Relaxed structures from a DFT study of In on Ga's site in GaP (F-43m)

They can include metastable forms and reference structures, such as a clean host or a free molecule. Learned potentials proposed many of the starting structures, and made any amorphous part.

A periodic cell (Ga127InP128), relaxed in HSE06:
256
Lattice="-10.9302 10.9302 10.9302 10.9302 -10.9302 10.9302 10.9302 10.9302 -10.9302" pbc="T T T"
Ga 10.93 8.2 -8.196
Ga 8.209 10.931 -8.21
P 6.851 12.301 -6.851
P 6.83 6.832 -6.831
P 12.295 6.839 -6.824
P 9.564 9.565 -6.832
Ga 5.465 5.464 -5.465
Ga 10.93 5.466 -5.463
Ga 16.393 5.464 -5.465
Ga 8.198 8.198 -5.465
Ga 5.492 10.933 -5.492
P 4.178 12.376 -4.178
P 6.831 4.098 -4.098
P 12.296 4.099 -4.099
P 4.099 6.83 -4.099
P 9.564 6.831 -4.098
P 6.832 9.564 -4.099
Ga 5.465 2.733 -2.732
Ga 2.732 5.464 -2.733
Ga 8.209 5.453 -2.732
Ga 13.662 5.465 -2.732
Ga 5.492 8.17 -2.73
Ga 10.93 8.198 -2.732
In 2.732 10.931 -2.733
Ga 8.198 10.93 -2.733
Ga 5.492 13.69 -2.735
Ga 2.732 16.397 -2.732
P 1.368 1.367 -1.368
P 6.83 1.366 -1.367
P 12.298 1.364 -1.365
P 17.761 1.366 -1.366
P 4.099 4.099 -1.366
P 9.571 4.091 -1.365
P 15.028 4.099 -1.366
P 1.366 6.831 -1.366
P 6.851 6.811 -1.362
P 12.296 6.832 -1.367
P 9.563 9.563 -1.366
P 6.832 12.297 -1.366
P 4.098 15.03 -1.366
P 1.365 17.762 -1.366
P 4.177 9.485 -1.287
P 1.286 12.376 -1.287
Ga 10.93 0 0
Ga 16.395 0 0
Ga 2.732 2.733 0
Ga 8.198 2.731 0
Ga 13.662 2.733 0
Ga -0.001 5.464 0
Ga 5.468 5.46 0.003
Ga 10.932 5.464 0
Ga 2.735 8.17 0.028
Ga 8.203 8.195 0.003
Ga -0.028 10.933 0.028
Ga 5.492 10.927 0.028
Ga 2.729 13.69 0.028
Ga -0.004 16.401 0.003
P 1.366 -1.366 1.366
P 12.295 -1.367 1.366
P 17.762 -1.365 1.366
P -1.359 1.367 1.359
P 4.098 1.366 1.366
P 9.563 1.365 1.366
P 15.029 1.367 1.366
P 1.367 4.098 1.367
P 6.833 4.095 1.369
P 12.297 4.099 1.366
P -1.366 6.832 1.365
P 4.103 6.811 1.386
P 9.568 6.829 1.369
P 1.365 9.564 1.367
P 6.851 9.559 1.387
P -1.387 12.301 1.387
P 4.098 12.297 1.367
P 1.361 15.049 1.387
P 6.83 15.028 1.365
P -1.37 17.766 1.369
Ga 5.463 -2.732 2.731
Ga 16.395 -2.733 2.731
Ga 2.732 0 2.733
Ga 8.185 0 2.721
Ga 13.662 0 2.732
Ga 0.001 2.732 2.731
Ga 5.464 2.731 2.734
Ga 10.93 2.733 2.732
Ga 16.398 2.735 2.727
Ga -2.732 5.466 2.731
Ga 2.732 5.453 2.745
Ga 8.199 5.464 2.734
Ga 13.663 5.477 2.721
Ga -0.001 8.198 2.734
Ga 5.467 8.195 2.738
Ga 10.932 8.198 2.734
Ga -2.745 10.93 2.745
Ga 2.732 10.93 2.734
Ga 8.209 10.93 2.745
Ga -0.004 13.666 2.738
Ga 5.464 13.663 2.734
Ga -2.734 16.397 2.734
Ga 2.732 16.407 2.745
P 4.098 -1.366 4.099
P 9.543 -1.371 4.079
P 15.029 -1.367 4.098
P 1.366 1.366 4.099
P 6.83 1.366 4.099
P 12.296 1.366 4.098
P -1.363 4.101 4.096
P 4.099 4.091 4.106
P 9.564 4.098 4.1
P 15.033 4.119 4.079
P -4.097 6.835 4.096
P 1.367 6.831 4.1
P 6.833 6.829 4.103
P 12.297 6.832 4.099
P -1.367 9.565 4.1
P 4.099 9.563 4.099
P 9.571 9.563 4.107
P -4.107 12.297 4.106
P 1.365 12.297 4.099
P 6.831 12.296 4.099
P -1.369 15.032 4.103
P 4.097 15.03 4.1
Ga 13.66 -2.76 5.438
Ga 10.902 -0.003 5.438
Ga 13.665 2.76 5.438
Ga 2.732 -2.728 5.47
Ga 8.191 -2.736 5.462
Ga -0.001 0 5.465
Ga 5.465 0 5.465
Ga -2.727 2.736 5.462
Ga 2.732 2.728 5.469
Ga 8.196 2.733 5.465
Ga -5.463 5.471 5.462
Ga 0.001 5.466 5.466
Ga 5.464 5.464 5.467
Ga 10.93 5.466 5.465
Ga -2.732 8.199 5.466
Ga 2.732 8.198 5.465
Ga 8.198 8.198 5.467
Ga -5.47 10.93 5.47
Ga -0.001 10.931 5.465
Ga 5.465 10.93 5.465
Ga -2.735 13.662 5.467
Ga 2.732 13.663 5.465
Ga 8.196 13.661 5.466
P 12.295 -6.832 6.831
P 4.098 -4.098 6.832
P 9.543 -4.119 6.827
P 1.365 -1.364 6.833
P 6.831 -1.367 6.831
P 12.216 -1.446 6.752
P -1.367 1.367 6.831
P 4.099 1.364 6.833
P 9.563 1.366 6.831
P -4.079 4.119 6.827
P 1.366 4.099 6.832
P 6.83 4.099 6.832
P 12.296 4.099 6.832
P -6.831 6.832 6.831
P -1.359 6.839 6.831
P 4.098 6.832 6.832
P 9.563 6.832 6.832
P -4.1 9.564 6.832
P 1.368 9.566 6.831
P 6.83 9.565 6.832
P -6.834 12.297 6.833
P -1.367 12.296 6.832
P 4.096 12.295 6.831
P 6.823 15.021 6.831
Ga 10.93 -8.197 8.197
Ga 8.185 -5.477 8.198
Ga 10.902 -2.76 8.195
Ga 5.465 -2.733 8.197
Ga 2.732 0 8.198
Ga 8.196 0 8.198
Ga -0.001 2.733 8.197
Ga 5.465 2.733 8.198
Ga 10.902 2.76 8.201
Ga -2.721 5.477 8.197
Ga 2.732 5.465 8.198
Ga 8.185 5.477 8.198
Ga -5.466 8.198 8.198
Ga 0.004 8.202 8.198
Ga 5.46 8.202 8.197
Ga 10.93 8.197 8.198
Ga -8.198 10.93 8.198
Ga -2.733 10.93 8.198
Ga 2.732 10.93 8.198
Ga 8.197 10.93 8.198
Ga 0.004 13.658 8.197
Ga 5.46 13.658 8.198
P 9.563 -6.832 9.563
P 6.83 -4.099 9.563
P 4.099 -1.364 9.562
P 9.562 -1.366 9.564
P 1.365 1.364 9.562
P 6.831 1.367 9.565
P -1.366 4.099 9.563
P 4.098 4.099 9.564
P 9.543 4.119 9.569
P -4.099 6.832 9.563
P 1.366 6.832 9.564
P 6.823 6.839 9.565
P -6.834 9.563 9.562
P -1.366 9.565 9.564
P 4.096 9.566 9.565
P 9.564 9.564 9.563
Ga 8.198 -8.198 10.928
Ga 5.464 -5.464 10.929
Ga 2.732 -2.728 10.926
Ga 8.196 -2.733 10.93
Ga -0.001 0 10.93
Ga 5.465 0 10.93
Ga -2.732 2.733 10.93
Ga 2.732 2.728 10.926
Ga 8.191 2.736 10.933
Ga -5.466 5.466 10.93
Ga 0 5.464 10.928
Ga 5.463 5.466 10.93
Ga -8.199 8.198 10.93
Ga -2.735 8.198 10.928
Ga 2.732 8.198 10.931
Ga 8.196 8.2 10.93
Ga -10.926 10.93 10.926
Ga -5.47 10.931 10.926
P 6.833 -6.829 12.293
P 4.099 -4.091 12.289
P 1.366 -1.366 12.296
P 6.83 -1.365 12.297
P -1.366 1.365 12.297
P 4.098 1.366 12.296
P 1.365 4.091 12.289
P 6.827 4.101 12.299
P -6.833 6.832 12.297
P -1.369 6.829 12.292
P 4.097 6.831 12.296
P -4.107 9.563 12.289
Ga 5.464 -2.731 13.662
Ga 2.732 0 13.663
Ga 0 2.731 13.662
Ga 5.463 2.732 13.664
Ga -2.734 5.464 13.662
Ga 2.732 5.453 13.651
Ga -0.004 8.195 13.657
P 4.098 -1.366 15.03
P 1.366 1.366 15.029
P -1.369 4.095 15.027
P 4.097 4.098 15.029
P -4.104 6.829 15.027
P 1.361 6.811 15.009
Ga 2.732 -2.733 16.395
Ga 0.004 0 16.4
Ga 2.732 2.733 16.395
Ga -0.004 5.459 16.392
P 1.368 -1.367 17.764
P -1.367 1.366 17.762

A periodic cell (Ga127InP128), relaxed in DD-r2SCAN (10.7% exact exchange):
256
Lattice="-10.8878 10.8878 10.8878 10.8878 -10.8878 10.8878 10.8878 10.8878 -10.8878" pbc="T T T"
Ga 10.888 8.168 -8.164
Ga 8.178 10.888 -8.178
P 6.803 6.806 -6.804
P 12.247 6.813 -6.797
P 9.527 9.528 -6.805
P 6.825 12.253 -6.825
Ga 5.471 10.891 -5.472
Ga 5.443 5.443 -5.444
Ga 10.888 5.445 -5.442
Ga 16.329 5.443 -5.443
Ga 8.166 8.166 -5.444
P 4.164 12.33 -4.164
P 6.805 4.082 -4.082
P 12.249 4.083 -4.083
P 4.082 6.804 -4.083
P 9.527 6.804 -4.082
P 6.805 9.527 -4.083
Ga 5.443 2.722 -2.721
Ga 2.721 5.443 -2.722
Ga 8.178 5.432 -2.722
Ga 13.609 5.444 -2.722
Ga 5.471 8.138 -2.719
Ga 10.887 8.166 -2.721
In 2.721 10.888 -2.722
Ga 8.166 10.888 -2.722
Ga 5.471 13.638 -2.725
Ga 2.721 16.333 -2.722
P 1.362 1.362 -1.363
P 6.804 1.361 -1.361
P 12.25 1.359 -1.36
P 17.692 1.36 -1.361
P 4.083 4.083 -1.36
P 9.534 4.075 -1.36
P 14.97 4.083 -1.361
P 1.36 6.804 -1.361
P 6.825 6.784 -1.356
P 12.248 6.805 -1.361
P 9.526 9.526 -1.36
P 6.805 12.249 -1.361
P 4.082 14.972 -1.361
P 1.36 17.693 -1.36
P 4.164 9.445 -1.279
P 1.279 12.33 -1.279
Ga 10.887 0 0
Ga 16.331 0 0
Ga 2.722 2.722 0
Ga 8.167 2.72 0
Ga 13.61 2.722 0
Ga -0.001 5.443 0
Ga 5.446 5.438 0.003
Ga 10.889 5.443 0
Ga 2.724 8.138 0.028
Ga 8.171 8.163 0.003
Ga -0.029 10.891 0.028
Ga 5.471 10.885 0.028
Ga 2.719 13.638 0.028
Ga -0.004 16.337 0.003
P 1.361 -1.361 1.361
P 12.248 -1.362 1.361
P 17.693 -1.36 1.361
P -1.354 1.362 1.353
P 4.082 1.361 1.361
P 9.526 1.36 1.361
P 14.971 1.361 1.361
P 1.361 4.082 1.362
P 6.807 4.079 1.364
P 12.249 4.083 1.361
P -1.361 6.806 1.36
P 4.087 6.784 1.382
P 9.53 6.802 1.364
P 1.36 9.527 1.362
P 6.825 9.522 1.382
P 4.082 12.249 1.362
P -1.382 12.253 1.382
P 1.356 14.992 1.382
P 6.803 14.97 1.36
P -1.364 17.697 1.364
Ga 5.441 -2.722 2.721
Ga 16.331 -2.722 2.721
Ga 2.721 0 2.722
Ga 8.153 0 2.71
Ga 13.609 0 2.721
Ga 0.001 2.722 2.721
Ga 5.443 2.72 2.724
Ga 10.887 2.722 2.721
Ga 16.334 2.725 2.716
Ga -2.721 5.445 2.721
Ga 2.722 5.432 2.735
Ga 8.167 5.443 2.723
Ga 13.609 5.456 2.71
Ga -0.001 8.166 2.723
Ga 5.446 8.163 2.728
Ga 10.889 8.166 2.724
Ga -2.735 10.888 2.735
Ga 2.721 10.888 2.723
Ga 8.178 10.888 2.735
Ga -0.004 13.613 2.728
Ga 5.443 13.61 2.723
Ga -2.724 16.333 2.723
Ga 2.721 16.344 2.735
P 4.082 -1.36 4.084
P 9.506 -1.365 4.062
P 14.97 -1.361 4.082
P 1.36 1.36 4.084
P 6.804 1.36 4.083
P 12.248 1.361 4.082
P -1.357 4.086 4.081
P 4.083 4.075 4.091
P 9.527 4.082 4.084
P 14.975 4.104 4.062
P -4.081 6.809 4.081
P 1.361 6.804 4.084
P 6.807 6.802 4.087
P 12.249 6.805 4.083
P -1.362 9.528 4.084
P 4.083 9.526 4.083
P 9.534 9.526 4.091
P -4.091 12.25 4.091
P 1.36 12.249 4.083
P 6.805 12.248 4.084
P -1.364 14.973 4.087
P 4.081 14.971 4.084
Ga 13.606 -2.75 5.416
Ga 2.722 -2.717 5.449
Ga 8.16 -2.725 5.441
Ga -0.001 0 5.444
Ga 5.444 0 5.444
Ga 10.859 -0.003 5.416
Ga -2.717 2.725 5.441
Ga 2.721 2.717 5.449
Ga 8.164 2.722 5.444
Ga 13.612 2.75 5.416
Ga -5.441 5.45 5.441
Ga 0.001 5.445 5.445
Ga 5.443 5.443 5.446
Ga 10.887 5.445 5.444
Ga -2.721 8.168 5.445
Ga 2.722 8.166 5.444
Ga 8.167 8.166 5.446
Ga -5.449 10.887 5.449
Ga -0.001 10.888 5.444
Ga 5.443 10.888 5.444
Ga -2.724 13.609 5.446
Ga 2.721 13.61 5.444
Ga 8.164 13.608 5.445
P 12.167 -1.443 6.724
P 12.248 -6.805 6.805
P 4.082 -4.083 6.806
P 9.506 -4.104 6.801
P 1.36 -1.359 6.807
P 6.804 -1.362 6.805
P -1.361 1.361 6.805
P 4.083 1.359 6.807
P 9.526 1.361 6.805
P -4.063 4.104 6.801
P 1.36 4.083 6.806
P 6.804 4.083 6.806
P 12.248 4.084 6.805
P -6.805 6.805 6.805
P -1.354 6.813 6.804
P 4.082 6.805 6.805
P 9.526 6.805 6.806
P -4.084 9.527 6.806
P 1.362 9.529 6.804
P 6.804 9.527 6.805
P -6.807 12.25 6.807
P -1.361 12.248 6.805
P 4.08 12.247 6.804
P 6.796 14.963 6.804
Ga 10.887 -8.166 8.166
Ga 8.153 -5.456 8.166
Ga 10.859 -2.75 8.163
Ga 5.443 -2.722 8.166
Ga 2.721 0 8.166
Ga 8.164 0 8.166
Ga -0.001 2.722 8.166
Ga 5.444 2.722 8.166
Ga 10.859 2.75 8.169
Ga 2.721 5.444 8.166
Ga -2.71 5.456 8.166
Ga 8.153 5.456 8.166
Ga -5.444 8.166 8.166
Ga 0.004 8.17 8.167
Ga 5.439 8.17 8.166
Ga 10.887 8.166 8.166
Ga -8.166 10.888 8.166
Ga -2.723 10.888 8.166
Ga 2.721 10.888 8.166
Ga 8.165 10.888 8.166
Ga 0.004 13.605 8.166
Ga 5.439 13.605 8.167
P 9.526 -6.806 9.526
P 6.804 -4.083 9.526
P 4.083 -1.359 9.525
P 9.525 -1.361 9.527
P 1.36 1.359 9.525
P 6.804 1.361 9.528
P -1.361 4.083 9.526
P 4.082 4.083 9.527
P 9.506 4.104 9.532
P -4.083 6.805 9.526
P 1.361 6.805 9.527
P 6.796 6.813 9.528
P -6.807 9.526 9.525
P -1.361 9.527 9.527
P 4.08 9.529 9.528
P 9.527 9.527 9.527
Ga 8.167 -8.166 10.886
Ga 5.443 -5.443 10.886
Ga 2.721 -2.717 10.884
Ga 8.164 -2.722 10.888
Ga -0.001 0 10.888
Ga 5.443 0 10.888
Ga -2.722 2.722 10.888
Ga 2.722 2.717 10.884
Ga 8.16 2.725 10.891
Ga -5.445 5.445 10.888
Ga 0 5.443 10.886
Ga 5.441 5.445 10.888
Ga -8.167 8.166 10.888
Ga -2.724 8.166 10.886
Ga 2.721 8.166 10.888
Ga 8.164 8.168 10.888
Ga -10.884 10.887 10.884
Ga -5.449 10.888 10.884
P 6.807 -6.802 12.245
P 4.083 -4.075 12.241
P 1.36 -1.36 12.249
P 6.804 -1.36 12.249
P -1.361 1.36 12.249
P 4.082 1.36 12.249
P 1.36 4.075 12.241
P -6.806 6.805 12.25
P -1.364 6.802 12.245
P 4.081 6.804 12.248
P -4.091 9.526 12.241
P 6.8 4.086 12.252
Ga 5.443 -2.72 13.609
Ga 2.721 0 13.61
Ga 0 2.72 13.609
Ga 5.441 2.721 13.611
Ga -2.724 5.443 13.609
Ga 2.721 5.432 13.598
Ga -0.004 8.163 13.604
P 4.082 -1.361 14.971
P 1.361 1.361 14.971
P -1.364 4.079 14.968
P 4.081 4.082 14.971
P -4.088 6.802 14.968
P 1.356 6.784 14.95
Ga 2.722 -2.722 16.332
Ga 0.004 0 16.337
Ga 2.721 2.722 16.332
Ga -0.004 5.438 16.329
P 1.362 -1.362 17.695
P -1.361 1.361 17.693

A periodic cell (Ga127InP128), relaxed in r2SCAN:
256
Lattice="-10.9039 10.9039 10.9039 10.9039 -10.9039 10.9039 10.9039 10.9039 -10.9039" pbc="T T T"
Ga 10.904 8.18 -8.176
Ga 8.19 10.904 -8.19
P 6.813 6.816 -6.814
P 12.265 6.823 -6.807
P 9.541 9.542 -6.815
P 6.835 12.271 -6.836
Ga 5.451 5.451 -5.452
Ga 16.353 5.451 -5.451
Ga 8.178 8.178 -5.452
Ga 5.48 10.907 -5.48
Ga 10.904 5.453 -5.45
P 4.171 12.349 -4.171
P 6.815 4.088 -4.088
P 12.267 4.089 -4.089
P 4.088 6.814 -4.089
P 9.541 6.814 -4.088
P 6.815 9.541 -4.089
Ga 5.451 2.726 -2.725
Ga 8.19 5.439 -2.726
Ga 2.725 5.451 -2.726
Ga 13.629 5.452 -2.726
Ga 5.48 8.149 -2.723
Ga 10.903 8.178 -2.725
In 2.725 10.904 -2.726
Ga 8.178 10.904 -2.726
Ga 5.48 13.658 -2.729
Ga 2.725 16.357 -2.726
P 1.364 1.364 -1.365
P 6.814 1.363 -1.363
P 12.268 1.361 -1.362
P 17.718 1.362 -1.363
P 4.089 4.089 -1.362
P 9.548 4.081 -1.362
P 14.992 4.089 -1.363
P 1.362 6.814 -1.363
P 6.835 6.794 -1.358
P 12.266 6.815 -1.363
P 9.54 9.54 -1.362
P 6.815 12.267 -1.363
P 4.088 14.994 -1.363
P 1.362 17.719 -1.362
P 4.171 9.458 -1.28
P 1.28 12.349 -1.28
Ga 10.903 0 0
Ga 16.355 0 0
Ga 2.726 2.726 0
Ga 8.179 2.724 0
Ga 13.63 2.726 0
Ga 5.454 5.446 0.003
Ga -0.001 5.451 0
Ga 10.905 5.451 0
Ga 2.728 8.149 0.029
Ga 8.183 8.175 0.003
Ga -0.029 10.907 0.029
Ga 5.48 10.901 0.029
Ga 2.722 13.658 0.029
Ga -0.004 16.362 0.003
P 1.363 -1.363 1.363
P 12.266 -1.364 1.363
P 17.719 -1.362 1.363
P -1.356 1.364 1.355
P 4.088 1.363 1.363
P 9.54 1.362 1.363
P 14.993 1.363 1.363
P 1.363 4.088 1.364
P 6.817 4.085 1.366
P 12.267 4.089 1.363
P -1.363 6.816 1.362
P 4.093 6.794 1.384
P 9.545 6.812 1.366
P 1.362 9.541 1.364
P 6.835 9.536 1.384
P -1.385 12.271 1.384
P 4.088 12.267 1.364
P 1.358 15.014 1.384
P 6.813 14.992 1.362
P -1.366 17.723 1.366
Ga 5.449 -2.726 2.725
Ga 16.355 -2.726 2.725
Ga 2.725 0 2.726
Ga 8.165 0 2.714
Ga 13.629 0 2.725
Ga 0.001 2.725 2.725
Ga 5.451 2.724 2.728
Ga 10.903 2.726 2.725
Ga 16.358 2.729 2.72
Ga 2.726 5.439 2.739
Ga -2.725 5.453 2.725
Ga 8.179 5.451 2.727
Ga 13.63 5.464 2.714
Ga -0.001 8.178 2.727
Ga 5.454 8.175 2.732
Ga 10.905 8.178 2.728
Ga -2.739 10.904 2.739
Ga 2.725 10.904 2.727
Ga 8.19 10.904 2.739
Ga -0.004 13.633 2.732
Ga 5.451 13.63 2.727
Ga -2.728 16.357 2.727
Ga 2.725 16.368 2.739
P 4.088 -1.362 4.09
P 9.519 -1.367 4.068
P 14.992 -1.363 4.088
P 1.362 1.362 4.09
P 6.814 1.362 4.089
P 12.266 1.363 4.088
P -1.359 4.091 4.087
P 4.089 4.081 4.097
P 9.541 4.088 4.09
P 14.997 4.11 4.068
P -4.087 6.819 4.087
P 1.363 6.814 4.09
P 6.817 6.812 4.093
P 12.267 6.815 4.089
P -1.364 9.542 4.09
P 4.089 9.54 4.089
P 9.548 9.54 4.097
P -4.098 12.268 4.097
P 1.362 12.267 4.089
P 6.815 12.266 4.09
P -1.366 14.995 4.093
P 4.087 14.993 4.09
Ga 13.626 -2.754 5.424
Ga 8.172 -2.729 5.449
Ga 10.875 -0.003 5.424
Ga -2.721 2.729 5.449
Ga 13.632 2.754 5.424
Ga -5.449 5.458 5.449
Ga 2.726 -2.721 5.457
Ga -0.001 0 5.452
Ga 5.452 0 5.452
Ga 2.725 2.721 5.457
Ga 8.176 2.726 5.452
Ga 0.001 5.453 5.453
Ga 5.451 5.45 5.454
Ga 10.903 5.453 5.452
Ga -2.725 8.18 5.453
Ga 2.726 8.178 5.452
Ga 8.179 8.178 5.454
Ga -5.457 10.903 5.457
Ga -0.001 10.904 5.452
Ga 5.451 10.904 5.452
Ga -2.728 13.629 5.454
Ga 2.725 13.63 5.452
Ga 8.176 13.628 5.453
P 12.184 -1.446 6.732
P 12.266 -6.815 6.815
P 4.088 -4.089 6.816
P 9.519 -4.11 6.811
P 1.362 -1.361 6.817
P 6.814 -1.364 6.815
P -1.363 1.363 6.815
P 4.089 1.361 6.817
P 9.54 1.363 6.815
P -4.068 4.11 6.811
P 1.362 4.089 6.816
P 6.814 4.089 6.816
P 12.266 4.09 6.815
P -6.815 6.815 6.815
P -1.356 6.823 6.814
P 4.088 6.815 6.815
P 9.54 6.815 6.816
P -4.09 9.541 6.816
P 1.364 9.543 6.814
P 6.814 9.541 6.815
P -6.818 12.268 6.817
P -1.363 12.266 6.815
P 4.086 12.265 6.814
P 6.806 14.985 6.814
Ga 10.903 -8.178 8.178
Ga 8.165 -5.465 8.178
Ga 10.875 -2.754 8.175
Ga 5.452 -2.726 8.178
Ga 2.725 0 8.178
Ga 8.176 0 8.178
Ga -0.001 2.726 8.178
Ga 5.452 2.726 8.178
Ga 10.875 2.754 8.181
Ga -2.714 5.465 8.178
Ga 2.725 5.452 8.178
Ga 8.165 5.465 8.178
Ga -5.452 8.178 8.178
Ga 0.004 8.182 8.179
Ga 5.447 8.182 8.178
Ga 10.903 8.178 8.178
Ga -8.178 10.904 8.178
Ga -2.727 10.904 8.178
Ga 2.725 10.904 8.178
Ga 8.177 10.904 8.178
Ga 0.004 13.625 8.178
Ga 5.447 13.625 8.179
P 9.54 -6.816 9.54
P 6.814 -4.089 9.54
P 4.089 -1.361 9.539
P 9.54 -1.363 9.541
P 1.362 1.361 9.539
P 6.814 1.363 9.542
P -1.363 4.089 9.54
P 4.088 4.089 9.541
P 9.519 4.11 9.546
P -4.089 6.816 9.54
P 1.363 6.815 9.541
P 6.806 6.823 9.542
P -6.818 9.54 9.539
P -1.363 9.541 9.541
P 4.086 9.543 9.542
P 9.541 9.541 9.541
Ga 8.179 -8.178 10.902
Ga 5.451 -5.451 10.902
Ga 2.725 -2.721 10.899
Ga 8.176 -2.726 10.904
Ga -0.001 0 10.904
Ga 5.452 0 10.904
Ga -2.726 2.726 10.904
Ga 2.726 2.721 10.899
Ga 8.171 2.729 10.907
Ga -5.453 5.453 10.904
Ga 0 5.451 10.902
Ga 5.449 5.453 10.904
Ga -8.179 8.178 10.904
Ga -2.728 8.178 10.902
Ga 2.725 8.178 10.904
Ga 8.176 8.18 10.904
Ga -10.9 10.903 10.9
Ga -5.457 10.904 10.9
P 6.817 -6.812 12.263
P 4.089 -4.081 12.259
P 1.362 -1.363 12.267
P 6.814 -1.362 12.268
P -1.363 1.362 12.267
P 4.088 1.362 12.267
P 1.362 4.081 12.259
P 6.81 4.092 12.27
P -6.816 6.816 12.268
P -1.366 6.812 12.263
P 4.087 6.814 12.266
P -4.097 9.54 12.259
Ga 5.451 -2.724 13.629
Ga 2.725 0 13.63
Ga 0 2.724 13.629
Ga 5.449 2.725 13.631
Ga 2.725 5.439 13.617
Ga -2.728 5.451 13.629
Ga -0.004 8.175 13.624
P 4.088 -1.363 14.993
P 1.363 1.363 14.993
P -1.366 4.085 14.99
P 4.087 4.088 14.993
P -4.094 6.812 14.99
P 1.358 6.794 14.972
Ga 2.726 -2.726 16.356
Ga 0.004 0 16.361
Ga 2.725 2.726 16.356
Ga -0.004 5.446 16.353
P 1.364 -1.364 17.721
P -1.363 1.363 17.72
